Relaxed structures from a DFT study of a Si dangling bond (backed by three C) near the interface of SiO2 on the polar faces of 4H-SiC

They can include metastable forms and reference structures, such as a clean host or a free molecule. Learned potentials proposed many of the starting structures, and made any amorphous part.

A reaction's end (C91H8O63Si120, charge +1, net moment 1 μB), relaxed in r2SCAN:
282
Lattice="11.0972 0 0 -0.4268 11.089 0 -0.8096 0.6209 25.9901" pbc="T T T"
C 4.061 4.633 0.498
C 4.93 1.632 0.643
C 3.171 7.623 0.621
C 7.96 1.038 0.729
C 0.972 5.298 0.72
C 6.158 6.861 0.694
C 8.276 9.024 0.695
C 10.851 0.109 0.755
C 1.886 2.379 0.752
C 10.013 3.048 0.777
C 7.033 3.887 0.771
C 9.184 6.064 0.808
C 0.183 8.286 0.796
C 5.303 9.813 0.777
C 2.317 10.557 0.751
Si 3.625 2.897 1.226
Si 2.754 5.851 1.161
Si 6.595 2.172 1.339
Si 5.738 5.127 1.285
Si 7.854 7.318 1.343
Si 4.878 8.082 1.324
Si 1.896 8.815 1.333
Si 7.033 10.318 1.26
Si 1.459 0.658 1.369
Si 0.605 3.576 1.373
Si 8.738 4.314 1.38
Si -0.225 6.582 1.426
Si 9.983 9.497 1.367
Si 4.033 11.04 1.353
Si 9.633 1.362 1.485
C 2.752 5.84 3.121
C 6.595 2.148 3.23
C 3.621 2.896 3.158
C 5.729 5.109 3.19
C 7.876 7.316 3.229
C 4.879 8.069 3.212
C 1.906 8.802 3.226
C 7.034 10.309 3.185
C 4.035 11.033 3.236
C 1.469 0.666 3.253
C 9.603 1.385 3.323
C 0.62 3.606 3.256
C 8.736 4.353 3.257
C -0.22 6.569 3.283
C 10.001 9.518 3.252
Si 3.186 1.176 3.847
Si 5.311 3.385 3.834
Si 2.342 4.123 3.812
Si 7.439 5.592 3.846
Si 4.45 6.338 3.815
Si 1.498 7.069 3.841
Si 6.593 8.568 3.828
Si 6.172 0.426 3.851
Si 0.211 1.893 3.91
Si 8.299 2.63 3.881
Si 10.446 4.84 3.881
Si 9.582 7.801 3.878
Si 3.608 9.304 3.856
Si 0.62 10.024 3.869
Si 8.727 10.749 3.887
C 5.315 3.379 5.741
C 2.345 4.123 5.731
C 7.444 5.594 5.744
C 4.456 6.341 5.726
C 1.495 7.071 5.744
C 6.592 8.563 5.734
C 6.172 0.415 5.751
C 3.186 1.171 5.756
C 0.203 1.895 5.79
C 8.299 2.629 5.767
C 10.444 4.845 5.765
C 9.586 7.805 5.766
C 3.609 9.302 5.757
C 0.623 10.027 5.77
C 8.725 10.754 5.773
Si 1.483 0.667 6.394
Si 9.581 1.394 6.379
Si 6.588 2.136 6.371
Si 3.615 2.891 6.378
Si 0.642 3.627 6.374
Si 8.729 4.359 6.366
Si 5.732 5.11 6.355
Si 2.765 5.842 6.374
Si -0.216 6.573 6.36
Si 7.867 7.325 6.357
Si 4.887 8.065 6.363
Si 1.909 8.795 6.379
Si 10.01 9.531 6.387
Si 7.017 10.277 6.388
Si 4.039 11.025 6.381
C 5.731 5.114 8.247
C -0.213 6.576 8.242
C 7.865 7.332 8.243
C 1.482 0.671 8.292
C 9.581 1.392 8.259
C 6.585 2.128 8.263
C 3.618 2.886 8.286
C 0.648 3.628 8.26
C 8.733 4.356 8.252
C 2.763 5.842 8.282
C 4.89 8.066 8.269
C 1.906 8.795 8.282
C 10.01 9.538 8.277
C 7.018 10.282 8.289
C 4.038 11.021 8.288
Si 10.043 3.107 8.849
Si 6.996 3.859 8.838
Si 9.164 6.111 8.827
Si 7.879 0.921 8.913
Si 4.887 1.653 8.935
Si 1.914 2.402 8.92
Si 4.039 4.608 8.915
Si 1.055 5.346 8.907
Si 6.168 6.833 8.889
Si 3.194 7.565 8.908
Si 0.187 8.295 8.878
Si 8.299 9.047 8.9
Si 5.314 9.787 8.915
Si 2.334 10.526 8.904
Si -0.661 11.267 8.904
C 10.056 3.096 10.716
C 6.987 3.852 10.697
C 9.163 6.115 10.684
C 7.885 0.928 10.833
C 1.914 2.41 10.834
C 4.045 4.611 10.829
C 1.057 5.343 10.829
C 6.169 6.836 10.801
C 3.193 7.574 10.834
C 0.165 8.283 10.771
C 8.3 9.048 10.806
C 5.32 9.791 10.834
C 2.328 10.521 10.809
C -0.661 11.273 10.805
C 4.884 1.648 10.878
Si 8.736 4.351 11.112
Si 1.85 8.788 11.338
Si 1.478 0.68 11.41
Si 5.775 5.095 11.399
Si -0.257 6.551 11.406
Si 7.892 7.301 11.396
Si 10.015 9.544 11.399
Si 7.035 10.287 11.444
Si 9.595 1.428 11.456
Si 6.612 2.169 11.456
Si 3.607 2.903 11.501
Si 0.609 3.619 11.458
Si 2.769 5.841 11.457
Si 4.912 8.076 11.459
Si 4.029 10.995 11.472
C 8.745 4.334 12.839
H 2.862 8.459 13.164
C 1.79 8.723 13.247
C 1.504 0.678 13.274
C 5.826 5.092 13.286
C -0.294 6.507 13.336
C 7.926 7.27 13.299
C 10.056 9.549 13.28
C 7.051 10.288 13.34
C 9.602 1.452 13.442
C 6.634 2.194 13.402
C 0.577 3.622 13.416
C 2.807 5.854 13.371
C 4.959 8.076 13.447
C 4.052 11.014 13.421
C 3.598 2.925 13.469
Si 7.651 5.435 13.82
Si 8.37 2.878 13.901
Si 10.196 4.771 13.875
Si 1.399 6.992 13.943
Si 9.614 7.812 13.881
Si 0.64 10.071 13.908
Si 8.763 10.78 13.949
Si 6.224 0.461 13.981
Si 3.174 1.172 13.986
Si 0.241 1.875 14.006
Si 5.354 3.428 13.988
Si 2.26 4.183 14.05
Si 4.574 6.302 13.953
Si 6.723 8.532 13.98
Si 3.837 9.354 14.214
C 8.727 4.396 15.171
O 9.556 7.954 15.51
O 0.716 10.208 15.547
O 6.056 0.41 15.592
O 2.973 1.034 15.614
O 5.485 3.648 15.621
O 4.819 6.201 15.576
O 7.011 8.576 15.614
O 8.764 10.523 15.58
O 0.444 1.653 15.665
O 1.993 4.452 15.664
O 3.334 9.025 15.704
Si 1.547 0.552 16.249
Si 8.507 9.018 16.167
H 8.709 4.434 16.257
Si 5.183 4.945 16.553
O 2.353 6.785 16.945
H 10.396 1.771 17.116
Si 2.366 5.161 17.083
Si 3.035 8.244 17.148
Si 6.21 0.735 17.164
O 7.444 1.761 17.319
O 3.858 4.658 17.429
O 4.872 1.451 17.741
O 6.276 5.291 17.68
O 8.747 8.968 17.734
O 4.497 8.139 17.808
O 1.228 11.499 17.844
O 6.035 10.375 17.858
O 10.004 1.521 17.963
O 2.05 9.092 18.094
O 1.48 4.633 18.325
Si 8.594 2.148 18.396
O 8.71 3.772 18.515
O 8.93 6.482 18.703
Si 5.543 9.044 18.651
Si 8.37 7.984 18.962
O 6.753 8.054 19.045
Si 1.446 10.324 18.974
Si 4.535 2.216 19.139
O 2.976 2.63 19.234
Si 5.881 5.034 19.279
O 5.48 3.476 19.398
Si 8.697 5.073 19.489
Si 1.873 3.73 19.641
O 0.022 10.019 19.649
O 8.139 1.447 19.78
H 4.831 5.926 19.758
O 4.808 9.544 19.981
O 0.523 3.011 20.176
O 7.228 5.216 20.156
O 2.472 10.659 20.197
O 4.927 1.159 20.286
O 9.014 8.586 20.3
O 9.807 4.875 20.636
Si 4.031 10.762 20.687
Si 10.063 9.692 20.835
O 2.435 4.667 20.865
Si 8.655 1.174 21.285
Si -0.514 3.607 21.288
O 9.232 10.989 21.322
O 9.52 2.482 21.714
O 1.05 6.707 21.746
O -0.238 9.029 22.077
O 7.336 0.947 22.214
Si 1.654 5.258 22.17
O 4.517 10.668 22.226
O 0.417 4.22 22.486
Si 0.193 7.639 22.758
Si 5.618 11.525 23.075
O 9.965 6.794 23.197
O 2.536 5.52 23.5
O 5.214 1.568 23.837
O 1.142 7.918 24.045
O 8.834 4.459 24.093
O 4.102 3.7 24.217
O 9.764 2.03 24.307
O 5.084 5.987 24.307
O 3.938 8.18 24.263
O 6.68 8.243 24.273
O 2.39 10.116 24.328
O 8.709 10.373 24.326
O 6.16 10.649 24.305
O -0.001 11.233 24.326
O 2.615 1.585 24.363
Si 9.59 5.876 24.467
Si 3.68 5.178 24.601
Si 4.067 2.206 24.749
Si 5.323 7.511 24.814
Si 2.443 8.56 24.76
Si 7.318 9.667 24.831
Si 1.498 11.317 24.897
Si 9.632 11.624 24.879
Si 8.798 3.12 25.038
O 7.446 2.138 25.32
O -0.092 5.662 25.28
O 8.55 6.764 25.35
H 0.996 3.012 25.647
H 6.255 4.496 25.666
H -0.645 8.86 25.69
H 4.46 10.445 25.674

A reaction's end (C91H8O63Si120, charge +1, net moment 1 μB), relaxed in HSE06:
282
Lattice="11.0972 0 0 -0.4268 11.089 0 -0.8096 0.6209 25.9901" pbc="T T T"
C 4.056 4.637 0.513
C 3.164 7.628 0.638
C 7.961 1.051 0.745
C 4.933 1.637 0.659
C 0.966 5.303 0.734
C 6.152 6.867 0.714
C 8.27 9.036 0.714
C 10.848 0.118 0.781
C 1.884 2.385 0.774
C 10.01 3.055 0.806
C 7.029 3.894 0.792
C 9.181 6.071 0.816
C 0.179 8.294 0.818
C 5.303 9.821 0.793
C 2.315 10.565 0.772
Si 3.625 2.901 1.24
Si 2.748 5.855 1.177
Si 5.732 5.133 1.3
Si 4.872 8.089 1.338
Si 7.031 10.331 1.279
Si 1.456 0.665 1.391
Si 6.594 2.179 1.361
Si 0.603 3.583 1.396
Si 8.734 4.323 1.4
Si -0.229 6.588 1.445
Si 7.85 7.325 1.355
Si 1.892 8.822 1.351
Si 9.978 9.504 1.386
Si 4.032 11.047 1.369
Si 9.63 1.369 1.51
C 2.747 5.846 3.133
C 6.591 2.155 3.248
C 3.617 2.902 3.171
C 5.724 5.115 3.204
C 7.872 7.322 3.241
C 4.874 8.076 3.224
C 1.902 8.809 3.241
C 7.031 10.317 3.201
C 4.032 11.04 3.25
C 1.465 0.672 3.272
C 9.599 1.392 3.346
C 0.616 3.612 3.276
C 8.732 4.361 3.275
C -0.225 6.574 3.3
C 9.996 9.525 3.27
Si 5.306 3.391 3.845
Si 2.338 4.128 3.824
Si 4.444 6.344 3.824
Si 6.588 8.575 3.836
Si 6.168 0.433 3.864
Si 3.182 1.182 3.858
Si 0.208 1.899 3.926
Si 8.295 2.637 3.895
Si 10.442 4.847 3.896
Si 7.434 5.598 3.856
Si 1.494 7.075 3.853
Si 9.578 7.808 3.89
Si 3.603 9.311 3.866
Si 0.616 10.029 3.882
Si 8.723 10.755 3.904
C 5.309 3.384 5.749
C 2.338 4.128 5.741
C 4.45 6.346 5.731
C 6.587 8.569 5.739
C 6.166 0.421 5.759
C 3.181 1.176 5.763
C 0.198 1.9 5.804
C 8.293 2.636 5.781
C 10.438 4.852 5.78
C 7.438 5.599 5.753
C 1.49 7.076 5.751
C 9.581 7.811 5.775
C 3.604 9.307 5.762
C 0.619 10.033 5.778
C 8.721 10.76 5.788
Si 1.48 0.67 6.401
Si 9.577 1.401 6.388
Si 6.58 2.141 6.375
Si 3.608 2.894 6.383
Si 0.635 3.63 6.383
Si 8.723 4.365 6.371
Si 5.724 5.114 6.356
Si 2.759 5.847 6.378
Si -0.219 6.583 6.368
Si 7.861 7.332 6.357
Si 4.881 8.071 6.364
Si 1.905 8.801 6.385
Si 10.009 9.536 6.395
Si 7.011 10.282 6.392
Si 4.033 11.029 6.386
C 5.721 5.115 8.247
C 7.859 7.338 8.24
C 1.478 0.673 8.294
C 9.575 1.4 8.272
C 6.577 2.131 8.266
C 3.609 2.887 8.285
C 0.636 3.631 8.273
C 8.725 4.365 8.263
C 2.755 5.845 8.279
C -0.215 6.586 8.252
C 4.882 8.069 8.262
C 1.905 8.8 8.278
C 10.01 9.541 8.283
C 7.011 10.285 8.286
C 4.032 11.024 8.286
Si 6.984 3.862 8.828
Si 9.16 6.125 8.817
Si 7.87 0.92 8.913
Si 4.876 1.653 8.935
Si 1.908 2.401 8.921
Si 10.03 3.117 8.853
Si 4.025 4.61 8.908
Si 1.052 5.351 8.907
Si 6.157 6.839 8.876
Si 3.186 7.57 8.909
Si 0.198 8.307 8.895
Si 8.295 9.055 8.893
Si 5.305 9.788 8.915
Si 2.331 10.525 8.911
Si -0.663 11.269 8.905
C 6.978 3.852 10.698
C 9.158 6.128 10.684
C 7.877 0.924 10.825
C 1.907 2.408 10.828
C 10.036 3.109 10.755
C 4.029 4.607 10.816
C 1.051 5.343 10.819
C 6.161 6.835 10.775
C 3.191 7.568 10.816
C 0.194 8.297 10.787
C 8.296 9.055 10.789
C 5.308 9.786 10.821
C 2.327 10.524 10.801
C -0.667 11.277 10.798
C 4.877 1.651 10.866
Si 8.704 4.383 11.051
Si 1.475 0.672 11.405
Si 6.599 2.154 11.444
Si 5.75 5.101 11.361
Si 2.764 5.847 11.448
Si -0.247 6.567 11.389
Si 7.873 7.319 11.36
Si 1.898 8.8 11.414
Si 10.016 9.542 11.389
Si 7.016 10.28 11.433
Si 9.585 1.41 11.454
Si 3.6 2.899 11.499
Si 0.619 3.623 11.456
Si 4.895 8.066 11.455
Si 4.02 10.996 11.477
C 8.776 4.294 12.847
C 5.812 5.075 13.242
C 1.483 0.669 13.26
C -0.275 6.524 13.29
C 7.905 7.27 13.258
C 1.882 8.791 13.288
C 10.022 9.543 13.258
C 7.023 10.272 13.321
C 9.598 1.424 13.426
C 6.624 2.164 13.374
C 0.589 3.608 13.403
C 2.789 5.853 13.352
C 4.92 8.052 13.395
C 4.022 10.973 13.399
C 3.594 2.916 13.463
Si 7.587 5.479 13.696
Si 10.272 4.785 13.822
Si 9.605 7.806 13.84
Si 8.359 2.795 13.854
Si 4.551 6.302 13.914
Si 1.434 7.071 13.895
Si 0.624 10.038 13.883
Si 8.735 10.748 13.928
Si 6.168 0.412 13.967
Si 3.167 1.138 13.964
Si 0.24 1.855 13.996
Si 5.357 3.405 13.958
Si 2.265 4.191 14.047
Si 6.657 8.527 13.953
Si 3.556 9.21 14.035
C 8.757 4.36 14.999
H 1.26 7.135 15.34
O 4.81 6.155 15.531
O 9.531 7.917 15.465
O 0.67 10.208 15.523
O 6.07 0.437 15.577
O 2.955 1.018 15.589
O 0.436 1.65 15.649
O 5.553 3.64 15.575
O 6.996 8.543 15.575
O 3.327 8.928 15.646
O 8.74 10.491 15.553
O 1.982 4.486 15.651
H 8.59 4.529 16.07
Si 8.488 8.984 16.125
Si 1.534 0.532 16.224
Si 5.192 4.913 16.513
Si 6.229 0.74 17.147
H 10.418 1.774 17.11
Si 2.4 5.13 17.093
O 2.452 6.743 17.074
Si 3.079 8.242 17.115
O 7.465 1.762 17.306
O 3.881 4.555 17.374
O 6.275 5.281 17.641
O 4.897 1.458 17.733
O 8.754 8.932 17.686
O 4.537 8.185 17.789
O 1.227 11.484 17.819
O 6.074 10.395 17.855
O 10.022 1.536 17.956
O 2.078 9.091 18.056
O 1.513 4.584 18.324
Si 8.611 2.157 18.379
O 8.719 3.785 18.458
Si 5.579 9.063 18.642
O 8.953 6.473 18.689
Si 8.392 7.975 18.935
Si 1.478 10.311 18.942
O 6.781 8.062 19.036
Si 4.559 2.212 19.134
Si 5.888 5.031 19.242
O 3.001 2.609 19.264
O 5.492 3.479 19.39
Si 8.708 5.062 19.461
Si 1.894 3.707 19.652
H 4.837 5.928 19.713
O 0.069 10.011 19.654
O 8.168 1.484 19.778
O 4.866 9.553 19.987
O 7.236 5.215 20.115
O 0.545 2.993 20.186
O 2.516 10.652 20.155
O 4.965 1.157 20.274
O 9.054 8.58 20.258
O 9.799 4.829 20.616
Si 4.063 10.762 20.67
Si 10.089 9.683 20.815
O 2.44 4.661 20.87
Si 8.673 1.165 21.276
Si -0.501 3.586 21.285
O 9.235 10.97 21.29
O 9.555 2.45 21.733
O 1.056 6.698 21.762
O -0.242 9.013 22.073
O 7.35 0.94 22.202
Si 1.659 5.248 22.172
O 4.524 10.683 22.218
O 0.42 4.216 22.478
Si 0.197 7.634 22.765
Si 5.627 11.533 23.065
O 9.976 6.789 23.222
O 2.537 5.497 23.508
O 5.223 1.572 23.839
O 1.147 7.921 24.049
O 8.829 4.466 24.131
O 4.123 3.704 24.244
O 9.752 2.037 24.341
O 5.075 6 24.328
O 3.933 8.191 24.288
O 6.674 8.253 24.305
O 6.168 10.66 24.3
O 2.627 1.589 24.385
O 2.377 10.122 24.352
O 8.712 10.381 24.36
O -0.003 11.258 24.354
Si 9.591 5.88 24.493
Si 3.68 5.178 24.614
Si 4.082 2.207 24.761
Si 5.315 7.521 24.835
Si 2.437 8.568 24.776
Si 7.313 9.68 24.848
Si 1.497 11.329 24.919
Si 9.63 11.635 24.907
Si 8.793 3.127 25.07
O -0.1 5.669 25.315
O 7.442 2.149 25.361
O 8.555 6.769 25.376
H 0.991 3.014 25.67
H 6.25 4.502 25.688
H -0.651 8.869 25.714
H 4.464 10.453 25.69

A reaction's end (C91H8O63Si120, charge +1, net moment 1 μB), relaxed in HSE06:
282
Lattice="11.0972 0 0 -0.4268 11.089 0 -0.8096 0.6209 25.9901" pbc="T T T"
C 4.059 4.634 0.511
C 3.168 7.624 0.636
C 7.964 1.046 0.742
C 4.934 1.634 0.659
C 0.97 5.3 0.732
C 6.155 6.863 0.712
C 8.273 9.031 0.711
C 10.852 0.114 0.778
C 1.888 2.381 0.772
C 10.015 3.051 0.802
C 7.033 3.89 0.789
C 9.185 6.067 0.815
C 0.183 8.29 0.816
C 5.306 9.817 0.792
C 2.318 10.56 0.771
Si 3.628 2.898 1.24
Si 2.752 5.852 1.176
Si 5.736 5.129 1.299
Si 4.876 8.086 1.338
Si 7.035 10.327 1.278
Si 1.46 0.661 1.389
Si 6.597 2.175 1.359
Si 0.608 3.579 1.393
Si 8.738 4.319 1.398
Si -0.225 6.584 1.443
Si 7.854 7.321 1.354
Si 1.896 8.819 1.351
Si 9.982 9.5 1.384
Si 4.035 11.043 1.369
Si 9.634 1.365 1.507
C 2.753 5.843 3.131
C 6.596 2.151 3.246
C 3.623 2.898 3.17
C 5.729 5.111 3.202
C 7.877 7.319 3.239
C 4.879 8.072 3.224
C 1.907 8.805 3.24
C 7.035 10.313 3.199
C 4.037 11.036 3.25
C 1.471 0.668 3.27
C 9.604 1.388 3.342
C 0.622 3.608 3.272
C 8.737 4.357 3.271
C -0.22 6.571 3.298
C 10.001 9.521 3.267
Si 5.312 3.387 3.845
Si 2.344 4.126 3.822
Si 4.45 6.341 3.824
Si 6.594 8.572 3.835
Si 6.173 0.429 3.863
Si 3.187 1.179 3.858
Si 0.213 1.895 3.923
Si 8.3 2.633 3.892
Si 10.447 4.843 3.893
Si 7.439 5.595 3.855
Si 1.5 7.071 3.851
Si 9.583 7.803 3.888
Si 3.609 9.307 3.866
Si 0.62 10.025 3.881
Si 8.727 10.75 3.9
C 5.316 3.381 5.748
C 2.347 4.125 5.737
C 7.445 5.596 5.75
C 4.457 6.344 5.732
C 6.593 8.566 5.739
C 6.173 0.417 5.758
C 3.188 1.173 5.763
C 0.204 1.897 5.799
C 8.299 2.632 5.775
C 10.445 4.847 5.773
C 1.497 7.072 5.75
C 9.587 7.806 5.773
C 3.61 9.304 5.764
C 0.624 10.029 5.778
C 8.726 10.755 5.782
Si 1.485 0.669 6.398
Si 9.582 1.395 6.382
Si 6.588 2.138 6.375
Si 3.617 2.893 6.383
Si 0.644 3.628 6.377
Si 8.73 4.361 6.37
Si 5.733 5.112 6.358
Si 2.766 5.843 6.378
Si -0.214 6.575 6.363
Si 7.867 7.327 6.36
Si 4.889 8.067 6.366
Si 1.91 8.797 6.383
Si 10.012 9.532 6.392
Si 7.018 10.278 6.393
Si 4.041 11.027 6.385
C 5.732 5.115 8.246
C -0.21 6.578 8.243
C 7.866 7.334 8.242
C 1.484 0.672 8.293
C 9.582 1.392 8.258
C 6.585 2.128 8.263
C 3.619 2.887 8.287
C 0.65 3.629 8.259
C 8.735 4.358 8.253
C 2.764 5.842 8.283
C 4.892 8.067 8.269
C 1.909 8.797 8.283
C 10.013 9.538 8.279
C 7.019 10.282 8.29
C 4.04 11.023 8.288
Si 10.045 3.106 8.844
Si 6.996 3.86 8.833
Si 9.166 6.114 8.822
Si 7.88 0.921 8.912
Si 4.888 1.654 8.935
Si 1.916 2.404 8.917
Si 4.041 4.609 8.912
Si 1.057 5.346 8.905
Si 6.169 6.834 8.886
Si 3.196 7.565 8.904
Si 0.19 8.296 8.877
Si 8.301 9.048 8.899
Si 5.315 9.788 8.915
Si 2.337 10.528 8.9
Si -0.66 11.268 8.901
C 10.06 3.093 10.708
C 6.987 3.851 10.688
C 9.167 6.118 10.676
C 7.886 0.928 10.827
C 1.917 2.412 10.827
C 4.047 4.611 10.822
C 1.058 5.342 10.822
C 6.17 6.836 10.793
C 3.195 7.574 10.825
C 0.172 8.284 10.771
C 8.302 9.048 10.8
C 5.32 9.791 10.828
C 2.331 10.525 10.801
C -0.66 11.273 10.799
C 4.885 1.649 10.873
Si 8.738 4.351 11.091
Si 1.857 8.797 11.321
Si 1.478 0.682 11.396
Si 9.595 1.427 11.449
Si 6.613 2.169 11.449
Si 5.778 5.095 11.388
Si 2.77 5.839 11.447
Si -0.253 6.55 11.398
Si 7.893 7.3 11.386
Si 10.017 9.544 11.388
Si 7.035 10.287 11.436
Si 3.609 2.904 11.494
Si 0.609 3.618 11.451
Si 4.915 8.074 11.453
Si 4.031 10.998 11.468
C 8.748 4.332 12.816
H 2.874 8.339 13.04
C 1.505 0.676 13.257
C 5.83 5.091 13.271
C -0.289 6.507 13.322
C 7.923 7.267 13.284
C 1.857 8.73 13.255
C 10.067 9.542 13.265
C 7.05 10.284 13.329
C 9.6 1.448 13.428
C 6.633 2.19 13.388
C 0.576 3.618 13.403
C 2.807 5.852 13.358
C 4.943 8.077 13.43
C 4.044 11.007 13.411
C 3.598 2.927 13.457
Si 7.654 5.431 13.796
Si 8.369 2.877 13.877
Si 10.197 4.767 13.853
Si 4.577 6.3 13.936
Si 1.404 6.99 13.934
Si 9.613 7.807 13.863
Si 0.65 10.071 13.886
Si 8.764 10.772 13.934
Si 6.216 0.453 13.973
Si 3.175 1.172 13.971
Si 0.239 1.869 13.991
Si 5.357 3.428 13.972
Si 2.258 4.183 14.036
Si 6.71 8.53 13.963
Si 3.747 9.327 14.169
C 8.729 4.394 15.138
O 9.556 7.943 15.489
O 0.724 10.201 15.518
O 6.064 0.428 15.582
O 2.965 1.034 15.595
O 0.439 1.638 15.646
O 5.49 3.653 15.6
O 1.982 4.462 15.645
O 4.822 6.196 15.556
O 7.012 8.567 15.591
O 8.768 10.505 15.56
O 3.324 9.009 15.69
Si 8.505 9.002 16.142
Si 1.545 0.542 16.228
H 8.712 4.432 16.223
Si 5.18 4.942 16.533
O 2.353 6.783 16.93
H 10.39 1.781 17.097
Si 2.363 5.163 17.065
Si 3.027 8.244 17.134
Si 6.205 0.739 17.155
O 7.445 1.75 17.329
O 3.853 4.652 17.4
O 4.872 1.464 17.729
O 6.262 5.284 17.669
O 8.741 8.944 17.708
O 4.479 8.153 17.811
O 6.013 10.379 17.848
O 1.223 11.477 17.821
O 10.008 1.544 17.949
O 2.03 9.077 18.081
O 1.486 4.641 18.313
Si 8.596 2.151 18.394
O 8.695 3.773 18.509
Si 5.534 9.05 18.647
O 8.918 6.476 18.713
Si 8.361 7.981 18.949
O 6.747 8.063 19.032
Si 1.443 10.312 18.96
Si 4.522 2.22 19.126
O 2.965 2.632 19.221
Si 5.863 5.034 19.265
O 5.457 3.482 19.397
Si 8.678 5.066 19.491
Si 1.87 3.739 19.629
H 4.816 5.931 19.74
O 0.026 10.021 19.654
O 8.164 1.45 19.783
O 4.819 9.55 19.986
O 7.206 5.213 20.145
O 0.519 3.028 20.16
O 2.477 10.647 20.174
O 4.912 1.161 20.268
O 9.011 8.591 20.277
O 9.776 4.854 20.644
Si 4.03 10.765 20.677
Si 10.063 9.682 20.83
O 2.434 4.67 20.855
Si 8.666 1.166 21.288
Si -0.514 3.601 21.283
O 9.228 10.972 21.325
O 9.547 2.459 21.723
O 1.056 6.698 21.759
O -0.248 9.005 22.068
O 7.339 0.95 22.207
Si 1.661 5.248 22.167
O 4.515 10.689 22.216
O 0.424 4.213 22.472
Si 0.197 7.63 22.766
Si 5.62 11.532 23.069
O 9.978 6.784 23.222
O 2.542 5.494 23.5
O 5.22 1.567 23.847
O 1.15 7.921 24.046
O 8.835 4.46 24.127
O 4.12 3.7 24.241
O 9.756 2.031 24.334
O 5.077 5.995 24.325
O 3.936 8.187 24.285
O 6.678 8.247 24.303
O 2.381 10.119 24.35
O 6.166 10.65 24.294
O 2.625 1.586 24.385
O 8.711 10.378 24.357
O -0.001 11.249 24.352
Si 9.594 5.875 24.492
Si 3.681 5.175 24.611
Si 4.078 2.205 24.764
Si 5.318 7.516 24.834
Si 2.441 8.565 24.776
Si 7.314 9.675 24.846
Si 1.499 11.324 24.919
Si 9.632 11.63 24.905
Si 8.798 3.121 25.067
O -0.095 5.667 25.312
O 7.448 2.143 25.358
O 8.558 6.763 25.374
H 0.997 3.01 25.668
H 6.253 4.498 25.685
H -0.645 8.865 25.711
H 4.466 10.449 25.689
